Relaxed surfaces of BaAg3Sb2 (C2/m)

Miller indices refer to the conventional cell with roughly a = 17.8 Å, b = 4.7 Å, c = 8.5 Å, beta = 115.0°. A slab's termination, or an adsorbate's site, needn't be the most stable one. Unless it was free, the lattice is the bulk crystal's, which may come from another functional.

A (001) slab with Ag8Sb4 beyond the crystal's formula (26 Ag, 6 Ba and 16 Sb atoms), relaxed in r2SCAN+rVV10:
48
Lattice="9.059 0 0 -2.3852 8.9856 0 0 0 29.7958" pbc="T T F"
Ba 4.685 8.444 8.147
Sb -1.41 6.861 8.826
Sb -0.229 2.321 8.866
Ag 0.538 4.955 9.375
Sb 4.433 1.225 9.464
Sb 3.266 5.621 9.517
Ag 6.973 4.26 9.853
Ag 0.983 7.647 9.942
Ag 2.236 2.842 9.971
Ag 0.823 0.194 10.504
Ag 6.788 1.685 10.911
Ag 5.596 6.428 10.918
Ag 4.539 3.655 11.376
Ag 3.294 8.049 11.436
Ag 3.258 0.868 11.943
Ag 1.933 5.322 11.95
Ag 0.086 2.537 12.114
Ag -1.033 6.806 12.149
Sb 6.922 4.238 12.733
Sb 5.696 8.735 12.678
Sb 2.516 3.063 13.463
Sb 1.306 7.572 13.471
Ba 5.641 1.504 14.462
Ba 4.453 5.988 14.478
Ba 1.13 0.303 15.318
Ba -0.058 4.788 15.334
Sb 3.067 3.228 16.333
Sb 1.892 7.705 16.324
Sb 7.72 2.053 17.063
Sb 6.56 6.542 17.118
Ag 4.23 8.471 17.647
Ag 5.497 3.754 17.681
Ag 3.65 0.969 17.846
Ag 2.325 5.424 17.853
Ag 1.044 2.636 18.419
Ag -0.096 7.228 18.36
Ag -1.205 4.606 18.885
Ag 6.66 8.849 18.878
Ag 4.76 6.097 19.292
Ag 3.347 3.45 19.825
Ag 7.669 2.031 19.943
Ag 2.215 7.63 19.854
Sb 2.317 0.67 20.279
Sb 1.15 5.066 20.331
Ag 5.045 1.336 20.421
Sb 5.812 3.97 20.93
Sb 4.608 8.416 20.969
Ba -1.487 6.833 21.649

A (001) slab with Ag8Sb4 beyond the crystal's formula (14 Ag, 2 Ba and 8 Sb atoms), relaxed in r2SCAN+rVV10:
24
Lattice="4.6484 0 0 2.3242 8.7557 0 0 0 29.7958" pbc="T T F"
Sb 2.324 0.201 8.878
Sb 4.648 4.413 9.383
Ag 2.324 7.361 9.45
Ag 2.324 2.793 9.943
Ag 4.648 1.212 10.407
Ag 4.648 6.781 10.933
Ag 2.324 5.188 11.392
Ag 4.648 3.539 12.004
Ag 2.324 0.612 12.064
Sb 2.324 7.717 12.646
Sb 2.324 3.128 13.481
Ba 4.648 5.859 14.531
Ba 4.648 1.152 15.265
Sb 2.324 3.882 16.314
Sb 4.648 8.049 17.15
Ag 2.324 6.398 17.732
Ag 4.648 3.472 17.792
Ag 2.324 1.823 18.403
Ag 4.648 0.229 18.863
Ag 4.648 5.798 19.389
Ag 2.324 4.217 19.853
Ag 4.648 8.405 20.346
Sb 4.648 2.597 20.413
Sb 2.324 6.809 20.918

A (001) slab with Ag6Sb6 beyond the crystal's formula (24 Ag, 6 Ba and 18 Sb atoms), relaxed in r2SCAN+rVV10:
48
Lattice="9.059 0 0 -2.3852 8.9856 0 0 0 29.7958" pbc="T T F"
Ba 4.391 8.344 8.113
Sb -1.543 6.614 8.537
Sb -0.141 2.161 8.597
Sb 6.562 3.796 8.583
Sb 4.212 1.069 9.752
Sb 3.067 5.62 9.762
Ag 0.756 7.359 10.037
Ag 2.072 2.972 10.117
Ag -0.361 4.625 10.243
Ag -1.896 8.885 10.222
Ag 6.9 1.738 10.745
Ag 5.622 6.371 10.766
Ag 4.709 3.621 11.171
Ag 3.302 8.097 11.387
Ag 2.529 0.693 12.011
Ag 1.536 5.233 12.147
Ag 0.118 2.462 12.371
Ag -1.123 6.895 12.364
Sb 7.025 4.264 12.67
Sb 5.782 8.791 12.655
Sb 2.679 3.091 13.446
Sb 1.377 7.637 13.482
Ba 5.646 1.513 14.288
Ba 4.461 5.985 14.278
Ba 1.122 0.306 15.518
Ba -0.063 4.778 15.508
Sb 2.904 3.2 16.349
Sb 1.82 7.64 16.314
Sb 7.617 2.027 17.126
Sb 6.475 6.486 17.141
Ag 5.465 3.83 17.425
Ag 4.321 8.382 17.432
Ag 4.047 1.059 17.649
Ag 3.054 5.598 17.785
Ag -0.105 7.18 18.409
Ag 0.874 2.67 18.625
Ag 6.634 8.906 19.03
Ag 7.742 4.553 19.051
Ag 5.944 1.666 19.553
Ag 5.093 6.392 19.574
Ag 3.511 3.319 19.679
Ag 2.442 7.917 19.759
Sb 2.516 0.671 20.033
Sb 1.371 5.222 20.044
Sb 8.08 2.495 21.213
Sb 5.724 4.13 21.198
Sb 4.74 8.663 21.259
Ba -1.193 6.933 21.683

A (001) slab with Ag6Sb4 beyond the crystal's formula (24 Ag, 6 Ba and 16 Sb atoms), relaxed in r2SCAN+rVV10:
46
Lattice="9.059 0 0 -2.3852 8.9856 0 0 0 29.7958" pbc="T T F"
Ba 4.651 8.459 8.321
Sb -1.415 6.856 8.945
Sb -0.372 2.387 9.038
Sb 4.218 1.195 9.442
Sb 3.169 5.604 9.499
Ag 2.122 3.034 9.98
Ag 1.049 7.475 9.988
Ag 1.053 0.308 10.31
Ag -0.292 4.793 10.391
Ag 5.569 6.141 10.788
Ag 6.546 1.808 10.869
Ag 4.416 3.61 11.499
Ag 3.318 8.008 11.514
Ag 3.334 0.876 12.012
Ag 2.038 5.338 12.007
Ag -0.016 2.42 12.074
Ag -1.167 6.952 12.109
Sb 6.889 4.242 12.618
Sb 5.736 8.755 12.568
Sb 2.405 3.028 13.507
Sb 1.253 7.543 13.494
Ba 5.687 1.505 14.477
Ba 4.492 6.007 14.47
Ba 1.091 0.284 15.326
Ba -0.104 4.786 15.319
Sb 3.178 3.263 16.289
Sb 1.945 7.733 16.302
Sb 7.753 2.049 17.178
Sb 6.521 6.522 17.228
Ag 5.599 3.871 17.722
Ag 4.365 8.325 17.686
Ag 3.545 0.954 17.788
Ag 2.249 5.415 17.784
Ag 1.167 2.682 18.297
Ag -0.12 7.269 18.281
Ag -0.963 4.483 18.927
Ag 0.014 0.15 19.008
Ag 5.875 1.499 19.405
Ag 4.53 5.983 19.486
Ag 3.461 3.257 19.816
Ag 2.148 7.802 19.808
Sb 2.414 0.688 20.297
Sb 1.365 5.096 20.353
Sb 5.955 3.904 20.758
Sb 4.612 8.421 20.851
Ba -1.454 6.818 21.475

A (001) slab with Ag8Sb4 beyond the crystal's formula (26 Ag, 6 Ba and 16 Sb atoms), relaxed in r2SCAN+rVV10:
48
Lattice="4.6484 0 0 0 17.5115 0 0 0 29.7958" pbc="T T F"
Ba 2.324 6.659 8.357
Sb 2.324 0.199 8.859
Sb 0 9.063 8.911
Sb 2.324 13.228 9.396
Ag 0 16.07 9.424
Sb 0 4.353 9.471
Ag 2.324 2.805 9.904
Ag 0 11.608 9.969
Ag 2.324 9.83 10.287
Ag 0 1.167 10.368
Ag 0 6.858 10.893
Ag 2.324 15.557 10.942
Ag 0 13.969 11.439
Ag 2.324 5.166 11.537
Ag 2.324 0.612 12.034
Ag 2.324 12.202 11.955
Ag 0 3.42 12.073
Ag 0 9.406 12.083
Sb 2.324 7.739 12.566
Sb 0 16.493 12.675
Sb 2.324 3.072 13.513
Sb 0 11.914 13.475
Ba 0 5.893 14.475
Ba 2.324 14.623 14.533
Ba 0 1.117 15.321
Ba 2.324 9.899 15.263
Sb 2.324 3.939 16.282
Sb 0 12.608 16.321
Sb 0 8.029 17.121
Sb 2.324 16.783 17.23
Ag 0 3.591 17.723
Ag 0 15.116 17.713
Ag 2.324 6.398 17.762
Ag 2.324 12.32 17.84
Ag 2.324 1.844 18.259
Ag 0 10.552 18.357
Ag 0 0.152 18.903
Ag 2.324 8.965 18.854
Ag 0 5.843 19.428
Ag 2.324 14.691 19.509
Ag 0 12.914 19.827
Ag 2.324 4.205 19.891
Sb 0 2.657 20.324
Ag 0 8.451 20.372
Sb 2.324 11.294 20.4
Sb 2.324 6.812 20.937
Sb 0 15.459 20.885
Ba 2.324 0.351 21.439

A (001) slab (12 Ag, 4 Ba and 8 Sb atoms), relaxed in r2SCAN+rVV10:
24
Lattice="4.6484 0 0 2.3242 8.7557 0 0 0 29.7958" pbc="T T F"
Ba 2.324 6.666 8.367
Sb 2.323 0.334 8.866
Sb 4.649 4.416 9.518
Ag 2.325 2.865 9.947
Ag 4.647 0.968 10.303
Ag 4.648 6.897 10.889
Ag 2.324 5.198 11.556
Ag 4.648 3.275 12.027
Ag 2.324 0.654 12.07
Sb 2.323 7.76 12.6
Sb 2.324 3.115 13.506
Ba 4.648 5.889 14.468
Ba 4.649 1.121 15.328
Sb 2.325 3.895 16.29
Sb 4.649 8.006 17.196
Ag 2.325 6.356 17.726
Ag 4.649 3.735 17.769
Ag 2.325 1.812 18.24
Ag 4.649 0.113 18.907
Ag 4.65 6.043 19.493
Ag 2.324 4.145 19.848
Sb 4.647 2.594 20.278
Sb 2.325 6.676 20.93
Ba 2.325 0.345 21.429

A (001) slab with Ag6Sb4 beyond the crystal's formula (24 Ag, 6 Ba and 16 Sb atoms), relaxed in r2SCAN+rVV10:
46
Lattice="4.6484 0 0 0 17.5115 0 0 0 29.7958" pbc="T T F"
Ba 0 15.429 8.354
Sb 2.324 0.323 8.922
Sb 0 8.971 9.097
Sb 0 4.442 9.435
Sb 2.324 13.157 9.487
Ag 2.324 2.861 9.98
Ag 0 11.605 9.981
Ag 0 1.064 10.305
Ag 2.324 9.79 10.355
Ag 0 6.792 10.864
Ag 2.324 15.644 10.896
Ag 2.324 5.229 11.423
Ag 0 13.96 11.562
Ag 0 3.415 11.981
Ag 2.324 0.655 12.124
Ag 0 9.371 12.066
Ag 2.324 12.136 12.05
Sb 2.324 7.777 12.549
Sb 0 16.517 12.601
Sb 2.324 3.157 13.492
Sb 0 11.843 13.51
Ba 0 5.87 14.473
Ba 2.324 14.649 14.483
Ba 0 1.141 15.323
Ba 2.324 9.873 15.313
Sb 2.324 3.854 16.304
Sb 0 12.679 16.286
Sb 0 8.004 17.194
Sb 2.324 16.745 17.247
Ag 2.324 6.355 17.671
Ag 2.324 12.385 17.746
Ag 0 15.151 17.73
Ag 0 3.595 17.814
Ag 0 10.561 18.234
Ag 2.324 1.782 18.373
Ag 0 0.219 18.932
Ag 2.324 8.878 18.9
Ag 2.324 14.732 19.441
Ag 0 5.946 19.49
Ag 2.324 4.149 19.816
Ag 0 12.917 19.815
Sb 2.324 11.365 20.309
Sb 0 2.568 20.361
Sb 0 15.551 20.699
Sb 2.324 6.687 20.874
Ba 0 9.093 21.442

A (001) slab with Ag8Sb2 beyond the crystal's formula (14 Ag, 2 Ba and 6 Sb atoms), relaxed in r2SCAN+rVV10:
22
Lattice="4.6484 0 0 2.3242 8.7557 0 0 0 27.9758" pbc="T T F"
Ag 2.324 0.119 8.428
Sb 4.648 4.341 8.514
Ag 2.324 2.764 9.109
Ag 4.648 1.138 9.632
Ag 4.648 6.681 10.109
Ag 2.324 5.194 10.436
Ag 4.648 3.542 11.148
Ag 2.324 0.583 11.251
Sb 2.324 7.722 11.648
Sb 2.324 3.133 12.592
Ba 4.648 5.906 13.611
Ba 4.648 1.105 14.364
Sb 2.324 3.878 15.384
Sb 4.648 8.044 16.328
Ag 2.324 6.428 16.725
Ag 4.648 3.468 16.828
Ag 2.324 1.817 17.54
Ag 4.648 0.329 17.866
Ag 4.648 5.872 18.343
Ag 2.324 4.246 18.867
Sb 4.648 2.669 19.461
Ag 2.324 6.891 19.548

A (001) slab with Ba2Sb6 beyond the crystal's formula (6 Ag, 4 Ba and 10 Sb atoms), relaxed in r2SCAN+rVV10:
20
Lattice="4.6484 0 0 2.3242 8.7557 0 0 0 28.6073" pbc="T T F"
Sb 2.324 0.7 7.788
Sb 2.324 7.831 8.331
Sb 2.324 3.254 9.09
Ba 4.648 5.783 10
Ba 4.648 1.195 11.101
Sb 2.324 3.741 11.932
Sb 4.648 7.913 12.85
Ag 2.324 6.301 13.142
Ag 4.648 4.18 13.395
Ag 2.324 1.728 14.005
Ag 4.648 0.031 14.602
Ag 4.648 6.336 15.212
Ag 2.324 4.214 15.465
Sb 4.648 2.602 15.757
Sb 2.324 6.774 16.676
Ba 2.324 0.565 17.506
Ba 4.648 4.732 18.608
Sb 2.324 7.261 19.517
Sb 2.324 2.684 20.276
Sb 4.648 1.06 20.819

A (001) slab with Ag6Sb6 beyond the crystal's formula (12 Ag, 2 Ba and 10 Sb atoms), relaxed in r2SCAN+rVV10:
24
Lattice="4.6484 0 0 2.3242 8.7557 0 0 0 29.7958" pbc="T T F"
Sb 2.321 0.31 8.612
Sb 2.316 7.19 8.728
Sb 4.65 4.34 9.465
Ag 2.325 2.658 10.144
Ag 4.648 0.841 10.516
Ag 4.647 6.97 10.74
Ag 2.324 5.307 11.196
Ag 4.649 3.311 11.981
Ag 2.323 0.577 12.389
Sb 2.323 7.72 12.708
Sb 2.325 3.202 13.469
Ba 4.648 5.841 14.409
Ba 4.649 1.169 15.387
Sb 2.323 3.808 16.326
Sb 4.649 8.046 17.088
Ag 2.325 6.433 17.407
Ag 4.647 3.699 17.815
Ag 2.324 1.703 18.599
Ag 4.65 0.04 19.056
Ag 4.649 6.169 19.28
Ag 2.323 4.352 19.652
Sb 4.647 2.67 20.331
Sb 4.656 8.576 21.068
Sb 2.328 6.7 21.184

A (111) slab (18 Ag, 6 Ba and 12 Sb atoms), relaxed in r2SCAN+rVV10:
36
Lattice="9.059 0 0 2.1952 9.265 0 0 0 27.2833" pbc="T T F"
Ag 10.689 6.911 8.511
Sb 8.086 0.26 8.758
Ba 5.601 2.61 9.235
Ag 8.093 8.036 9.501
Sb 3.157 5.007 9.599
Ag 5.417 6.55 9.887
Sb 5.742 9.263 10.414
Ba 1.056 2.484 10.644
Ag 3.124 8.214 10.607
Sb 7.673 5.1 10.74
Ag 10.145 6.271 11.209
Ag 7.397 0.16 11.549
Ag 7.346 7.567 12.202
Sb 7.005 2.817 12.505
Ag 4.601 1.305 12.721
Ba 4.408 5.334 12.887
Ag 4.404 9.045 13.123
Sb 1.91 7.795 13.405
Sb 2.378 2.664 13.878
Ag 8.944 1.414 14.161
Ba 8.939 5.125 14.396
Ag 8.746 9.154 14.562
Sb 6.342 7.642 14.778
Ag 6.001 2.891 15.082
Ag 3.755 1.034 15.735
Ag 3.203 4.188 16.074
Sb 5.675 5.359 16.543
Ba 3.233 7.975 16.639
Ag 1.165 2.245 16.676
Sb 7.605 1.196 16.869
Ag 7.931 3.909 17.396
Sb 10.19 5.452 17.684
Ag 5.254 2.423 17.782
Ba 7.746 7.848 18.048
Sb 3.067 0.934 18.525
Ag 2.658 3.548 18.772

A (20-1) slab (12 Ag, 4 Ba and 8 Sb atoms), relaxed in r2SCAN+rVV10:
24
Lattice="4.6484 0 0 2.3242 9.1834 0 0 0 29.7396" pbc="T T F"
Ag 2.324 3.82 8.262
Sb 4.648 5.08 8.771
Ag 4.648 2.422 9.496
Ba 2.324 7.487 9.72
Sb 2.324 0.988 9.986
Ag 2.324 3.682 10.968
Ag 4.648 5.323 11.632
Sb 4.648 8.218 12.29
Ba 4.648 1.742 12.906
Ag 2.324 7.193 13.461
Sb 2.324 4.376 13.563
Ag 4.648 5.611 14.61
Ag 4.648 8.578 15.129
Sb 4.648 0.63 16.176
Ag 2.324 6.997 16.279
Ba 2.324 3.264 16.834
Sb 4.648 5.971 17.45
Ag 4.648 8.867 18.108
Ag 4.648 1.324 18.772
Sb 4.648 4.018 19.753
Ba 2.324 6.702 20.02
Ag 2.324 2.584 20.243
Sb 4.648 9.109 20.969
Ag 4.648 1.186 21.478

A (11-2) slab (24 Ag, 8 Ba and 16 Sb atoms), relaxed in r2SCAN+rVV10:
48
Lattice="9.059 0 0 -3.286 11.0523 0 0 0 26.7631" pbc="T T F"
Sb 0.204 0.838 8.034
Sb 1.471 10.273 8.103
Ag 5.173 9.296 8.42
Ag 0.199 7.833 8.498
Ag 4.432 6.317 8.563
Ba 3.325 2.296 8.79
Ba -1.096 3.948 8.852
Sb 1.894 5.637 8.972
Ag -1.173 10.174 9.294
Sb 6.747 7.216 9.414
Ag 6.938 0.375 9.594
Ag 2.76 8.364 9.645
Ag 0.525 1.231 10.785
Ag 1.186 10.782 10.958
Ag 5.8 9.314 11.185
Sb 5.966 2.455 11.272
Sb 1.498 3.909 11.328
Ba 4.576 5.704 11.916
Ba 0.113 7.358 11.888
Sb 3.218 9.138 12.272
Ag 3.508 2.191 12.52
Sb -1.17 10.636 12.489
Ag -0.943 3.698 12.686
Ag 7.603 0.654 12.76
Ag 1.646 4.73 14.003
Ag 1.133 1.685 14.077
Ag 5.741 3.192 14.243
Sb 7.133 5.799 14.274
Sb 2.745 7.298 14.491
Ba 1.387 10.732 14.847
Ba 5.85 9.078 14.875
Sb 7.751 1.474 15.435
Sb 3.283 2.928 15.491
Ag 0.163 7.121 15.578
Ag 4.777 5.653 15.805
Ag -0.335 4.152 15.978
Ag 3.203 8.072 17.118
Ag 2.311 5.009 17.169
Sb -0.784 9.219 17.349
Ag 7.136 6.261 17.469
Sb 4.069 10.798 17.791
Ba 1.286 1.435 17.911
Ba 5.924 3.087 17.973
Ag 1.531 10.118 18.2
Ag 0.79 7.139 18.343
Ag 5.764 8.602 18.265
Sb -0.014 4.545 18.729
Sb 4.492 6.162 18.66

A (001) slab (18 Ag, 6 Ba and 12 Sb atoms), relaxed in r2SCAN+rVV10:
36
Lattice="4.6484 0 0 2.3242 8.7557 0 0 0 37.3301" pbc="T T F"
Ba 2.326 6.625 8.285
Sb 2.327 0.342 8.754
Sb 4.652 4.439 9.597
Ag 2.328 2.819 9.98
Ag 4.651 0.798 10.257
Ag 4.649 7.001 10.819
Ag 2.326 5.255 11.475
Ag 4.65 3.036 11.995
Ag 2.326 0.691 12.145
Sb 2.325 7.795 12.623
Sb 2.326 3.192 13.471
Ba 4.649 5.834 14.365
Ba 4.648 1.158 15.397
Sb 2.322 3.746 16.324
Sb 4.649 7.938 17.203
Ag 2.325 6.295 17.532
Ag 4.646 4.168 17.788
Ag 2.324 1.722 18.374
Ag 4.649 0.037 18.957
Ag 4.65 6.347 19.542
Ag 2.324 4.22 19.798
Sb 4.648 2.577 20.128
Sb 2.326 6.769 21.006
Ba 2.324 0.601 21.933
Ba 4.648 4.681 22.965
Sb 2.322 7.323 23.859
Sb 2.323 2.72 24.707
Ag 4.647 1.068 25.185
Ag 4.647 7.479 25.335
Ag 2.323 5.261 25.855
Ag 4.648 3.515 26.511
Ag 2.322 0.962 27.073
Ag 2.321 7.697 27.35
Sb 4.645 6.076 27.733
Sb 4.646 1.418 28.576
Ba 2.322 3.89 29.045

A (311) slab (24 Ag, 8 Ba and 16 Sb atoms), relaxed in r2SCAN+rVV10:
48
Lattice="9.5215 0 0 0.1808 11.1914 0 0 0 25.9384" pbc="T T F"
Sb 2.8 4.307 7.629
Sb 1.671 8.955 8.042
Ba 3.245 0.784 8.576
Ba 4.653 7.324 8.562
Ag 1.151 6.302 8.701
Ag 9.32 10.824 8.813
Ag 0.525 3.469 8.94
Ag 8.509 8.166 8.946
Ag 7.662 4.937 8.977
Sb 6.534 10.25 9.108
Ag 7.253 1.831 9.157
Sb 5.213 3.822 9.17
Sb 0.383 1.445 10.758
Sb 8.973 6.175 10.994
Ag 7.065 8.194 11.431
Ag 7.497 0.106 11.514
Ag 5.467 2.211 11.52
Ag 8.204 3.488 11.516
Ba 2.551 4.447 11.536
Ag 6.039 5.328 11.589
Ba 1.301 9.16 11.575
Ag 5.053 10.173 11.648
Sb 4.303 7.435 12.086
Sb 3.023 0.985 12.172
Sb 7.929 9.714 13.767
Sb 6.649 3.264 13.852
Ag 5.899 0.525 14.29
Ag 4.913 5.37 14.349
Ba 0.13 1.539 14.363
Ba 8.401 6.252 14.402
Ag 2.748 7.21 14.422
Ag 5.486 8.488 14.419
Ag 3.455 10.593 14.424
Ag 3.887 2.505 14.507
Sb 1.979 4.524 14.944
Sb 1.048 9.253 15.18
Sb 4.418 0.449 16.83
Sb 5.739 6.877 16.768
Ag 3.699 8.868 16.781
Ag 2.443 2.533 16.993
Ag 3.29 5.762 16.962
Ag 0.906 7.23 16.998
Ag 1.813 11.066 17.125
Ag 0.279 4.397 17.237
Ba 6.299 3.374 17.377
Ba 7.708 9.914 17.362
Sb 9.282 1.743 17.897
Sb 8.153 6.392 18.31

A (310) slab (18 Ag, 6 Ba and 12 Sb atoms), relaxed in r2SCAN+rVV10 with the first 14 atoms held:
36
Lattice="8.3097 0 0 -3.6932 10.566 0 0 0 25.6984" pbc="T T F"
Ag -1.481 8.078 10.813
Ag -1.289 5.215 11.393
Ag 7.531 1.854 11.534
Ag 4.495 9.323 11.907
Ba 4.132 3.102 12.63
Sb 4.862 6.554 12.569
Sb -0.501 10.119 12.606
Sb 6.04 0.106 13.092
Sb 0.678 3.671 13.13
Ba 1.408 7.123 13.068
Ag 1.045 0.902 13.791
Ag -1.992 8.371 14.165
Ag -1.481 5.01 14.306
Ag 7.02 2.148 14.885
Ag -1.351 8.051 8.131
Ag -0.688 4.848 8.467
Ag -0.106 1.805 8.772
Sb 3.053 2.626 8.826
Sb 4.843 9.602 8.956
Ba 4.102 6.154 9.133
Sb 5.883 3.151 9.545
Sb 0.734 6.839 9.477
Ba 1.407 10.273 9.534
Ag 1.258 3.997 10.421
Ag 1.817 0.83 10.595
Ag 3.723 9.396 15.104
Ag 4.282 6.228 15.278
Sb 4.806 3.386 16.222
Sb -0.344 7.074 16.153
Ba 0.44 10.518 16.165
Ba 1.438 4.071 16.565
Sb 0.697 0.623 16.743
Sb 2.486 7.599 16.872
Ag -2.664 8.42 16.926
Ag 6.227 5.378 17.232
Ag 6.89 2.174 17.567

A (201) slab (18 Ag, 6 Ba and 12 Sb atoms), relaxed in r2SCAN+rVV10 with the first 14 atoms held:
36
Lattice="4.6484 0 0 2.3242 14.3908 0 0 0 29.2734" pbc="T T F"
Ag 2.324 8.473 12.205
Ag 2.324 11.262 12.484
Ba 4.648 0.623 12.974
Sb 4.648 12.348 13.544
Ag 4.648 9.566 13.857
Ag 4.648 6.705 13.952
Sb 4.648 3.922 14.248
Sb 2.324 8.353 15.026
Ag 2.324 5.57 15.322
Ag 2.324 2.709 15.417
Sb 4.648 14.318 15.729
Ba 2.324 11.652 16.299
Ag 4.648 1.013 16.789
Ag 4.648 3.802 17.068
Sb 4.648 5.528 8.595
Ba 2.324 8.141 8.634
Ag 2.324 4.052 8.723
Ag 4.648 2.735 9.531
Sb 2.324 11.423 9.61
Ag 2.324 14.225 9.636
Sb 2.324 1.457 10.339
Ag 4.648 12.952 10.64
Ag 4.648 10.136 10.886
Sb 4.648 7.287 11.066
Ba 2.324 4.747 11.855
Ba 4.648 7.528 17.418
Sb 2.324 4.988 18.207
Ag 2.324 2.139 18.388
Ag 4.648 13.714 18.633
Sb 4.648 10.818 18.934
Ag 2.324 12.441 19.637
Sb 4.648 0.852 19.664
Ag 2.324 9.541 19.743
Ba 4.648 4.134 20.639
Ag 4.648 8.224 20.55
Sb 2.324 6.747 20.678

A (40-1) slab (18 Ag, 6 Ba and 12 Sb atoms), relaxed in r2SCAN+rVV10:
36
Lattice="4.6484 0 0 2.3242 15.1694 0 0 0 28.1869" pbc="T T F"
Sb 2.324 10.686 7.94
Sb 4.648 4.641 7.954
Ag 4.648 2.084 8.979
Ag 2.324 3.746 9.124
Ag 4.648 9.832 9.198
Ba 2.324 7.138 9.483
Ba 4.648 13.151 9.451
Ag 2.324 10.551 10.722
Ag 4.648 4.349 10.79
Sb 4.648 0.377 11.085
Ag 2.324 1.929 11.327
Sb 4.648 8.665 11.738
Sb 2.324 12.854 12.29
Sb 2.324 4.489 12.392
Ag 4.648 11.282 12.813
Ag 4.648 2.638 13.156
Ag 2.324 9.335 13.261
Ba 4.648 14.956 13.972
Ba 4.648 6.287 14.215
Ag 2.324 11.908 14.925
Ag 2.324 3.436 15.031
Ag 4.648 9.961 15.374
Sb 4.648 1.584 15.795
Sb 2.324 8.389 15.897
Sb 4.648 12.578 16.449
Ag 4.648 4.144 16.86
Sb 2.324 5.697 17.101
Ag 2.324 1.725 17.397
Ag 2.324 10.692 17.465
Ba 4.648 8.092 18.736
Ba 2.324 14.105 18.704
Ag 4.648 11.411 18.989
Ag 4.648 2.328 19.063
Ag 2.324 3.99 19.208
Sb 2.324 1.433 20.232
Sb 2.324 10.557 20.247

A (401) slab (24 Ag, 8 Ba and 16 Sb atoms), relaxed in r2SCAN+rVV10:
48
Lattice="4.6484 0 0 2.3242 21.8089 0 0 0 27.958" pbc="T T F"
Sb 2.324 16.587 8.427
Ag 2.324 19.275 8.568
Ag 2.324 9.084 8.993
Sb 2.324 6.247 9.329
Sb 4.648 10.627 9.266
Ba 2.324 2.72 9.389
Sb 4.648 0.086 9.643
Ba 4.648 14.115 9.635
Ag 4.648 17.602 9.73
Ag 4.648 20.483 9.881
Ag 4.648 8.001 10.178
Ag 4.648 5.342 10.97
Ag 2.324 16.639 11.29
Ag 2.324 19.567 11.366
Sb 4.648 2.795 12.033
Ag 2.324 7.048 11.954
Ba 2.324 10.589 12.022
Sb 2.324 14.044 12.348
Sb 4.648 18.53 12.453
Ag 2.324 4.257 12.698
Ba 2.324 0.288 13.003
Ag 4.648 15.788 12.953
Sb 4.648 7.906 13.216
Ag 4.648 13.083 13.845
Ag 4.648 5.217 14.113
Sb 4.648 10.393 14.742
Ag 4.648 2.511 15.005
Ba 2.324 18.011 14.955
Ag 2.324 14.042 15.26
Sb 2.324 21.578 15.505
Sb 2.324 4.255 15.61
Ba 2.324 7.71 15.936
Sb 4.648 15.505 15.925
Ag 2.324 11.252 16.004
Ag 4.648 20.541 16.592
Ag 2.324 1.661 16.668
Ag 4.648 12.957 16.988
Ag 4.648 10.298 17.78
Ag 2.324 19.626 18.077
Ag 4.648 0.698 18.228
Ba 4.648 4.184 18.323
Sb 4.648 18.213 18.315
Sb 2.324 12.052 18.629
Ba 2.324 15.579 18.569
Sb 4.648 7.672 18.692
Ag 2.324 9.215 18.965
Ag 4.648 20.833 19.39
Sb 2.324 1.712 19.531

A (401) slab (36 Ag, 12 Ba and 24 Sb atoms), relaxed in r2SCAN+rVV10:
72
Lattice="4.6484 0 0 2.3242 21.8089 0 0 0 34.0077" pbc="T T F"
Sb 2.324 16.51 8.539
Ag 2.324 19.204 8.571
Ag 2.324 9.115 8.957
Ba 2.324 2.689 9.306
Sb 2.324 6.246 9.252
Sb 4.648 10.665 9.255
Sb 4.648 0.038 9.54
Ba 4.649 14.117 9.801
Ag 4.649 17.588 9.792
Ag 4.648 20.472 9.874
Ag 4.648 7.995 10.075
Ag 4.648 5.335 10.898
Ag 2.325 16.632 11.391
Ag 2.324 19.566 11.357
Sb 4.648 2.764 11.916
Ag 2.324 7.034 11.875
Ba 2.324 10.576 11.985
Sb 4.648 18.575 12.489
Ag 2.324 4.241 12.604
Sb 2.325 14.083 12.583
Ba 2.324 0.304 12.975
Sb 4.648 7.881 13.122
Ag 4.649 15.85 13.109
Ag 4.649 13.068 13.946
Ag 4.648 5.233 14.036
Sb 4.648 10.335 14.709
Ag 4.648 2.522 14.841
Ba 2.324 18.151 15.007
Ag 2.325 14.263 15.45
Sb 2.324 4.298 15.508
Sb 2.325 21.626 15.572
Ag 2.324 11.432 15.758
Ba 2.324 7.75 15.858
Sb 4.649 15.728 16.07
Ag 2.324 1.671 16.424
Ag 4.649 20.673 16.937
Ag 4.648 13.105 17.07
Ag 4.648 10.299 17.583
Sb 4.648 18.051 17.938
Ba 4.648 4.22 18.15
Ag 4.649 0.538 18.25
Sb 2.324 12.152 18.436
Sb 4.648 7.672 18.5
Ag 2.324 19.515 18.558
Ba 2.324 15.627 19
Ag 2.324 9.448 19.167
Sb 2.324 1.635 19.299
Ag 2.324 6.737 19.972
Ag 4.648 20.711 20.062
Sb 2.324 4.089 20.886
Ag 4.648 17.929 20.899
Ba 4.648 11.666 21.033
Ag 4.648 7.728 21.403
Sb 2.324 19.696 21.424
Sb 4.648 15.204 21.518
Ba 4.649 1.394 22.023
Ag 4.648 4.936 22.132
Sb 2.324 9.206 22.092
Ag 2.324 17.146 22.616
Ag 2.324 14.212 22.651
Ag 2.324 6.634 23.11
Ag 2.324 3.974 23.933
Ag 4.648 13.307 24.134
Ag 4.648 16.19 24.215
Ba 4.648 19.662 24.206
Sb 2.324 11.931 24.468
Ba 4.648 9.28 24.702
Sb 2.324 1.305 24.753
Sb 4.648 5.723 24.755
Ag 4.649 2.855 25.051
Ag 2.324 14.575 25.437
Sb 2.324 17.269 25.469
